Relaxed crystal structures

Rh3CdPbS2 (R-3m), relaxed in r2SCAN:
{"group": "R-3m", "cell": {"a": 5.688, "c": 13.784}, "sites": [["Rh", "9d", 0.5, 0, 0.5], ["Cd", "3b", 0, 0, 0.5], ["Pb", "3a", 0, 0, 0], ["S", "6c", 0, 0, 0.2823]]}

Rh3TlPb2 (P6/mmm), relaxed in r2SCAN:
{"group": "P6/mmm", "cell": {"a": 5.735, "c": 4.397}, "sites": [["Rh", "3f", 0.5, 0, 0], ["Tl", "1a", 0, 0, 0], ["Pb", "2d", "1/3", "2/3", 0.5]]}

Rh3Tl2Pb (P-6m2), relaxed in r2SCAN:
{"group": "P-6m2", "cell": {"a": 5.706, "c": 4.416}, "sites": [["Rh", "3j", 0.5005, 0.4995, 0], ["Tl", "1a", 0, 0, 0], ["Pb", "1d", "1/3", "2/3", 0.5], ["Tl", "1f", "2/3", "1/3", 0.5]]}

LiRh3Pb2 (P6/mmm), relaxed in r2SCAN:
{"group": "P6/mmm", "cell": {"a": 5.632, "c": 4.394}, "sites": [["Rh", "3f", 0.5, 0, 0], ["Li", "1a", 0, 0, 0], ["Pb", "2d", "1/3", "2/3", 0.5]]}

Rh3Tl2Pb (P6/mmm), relaxed in r2SCAN:
{"group": "P6/mmm", "cell": {"a": 5.658, "c": 4.493}, "sites": [["Rh", "3f", 0.5, 0, 0], ["Pb", "1a", 0, 0, 0], ["Tl", "2d", "1/3", "2/3", 0.5]]}

Rh3HgPb2 (P6/mmm), relaxed in r2SCAN:
{"group": "P6/mmm", "cell": {"a": 5.683, "c": 4.415}, "sites": [["Rh", "3f", 0.5, 0, 0], ["Hg", "1a", 0, 0, 0], ["Pb", "2d", "1/3", "2/3", 0.5]]}
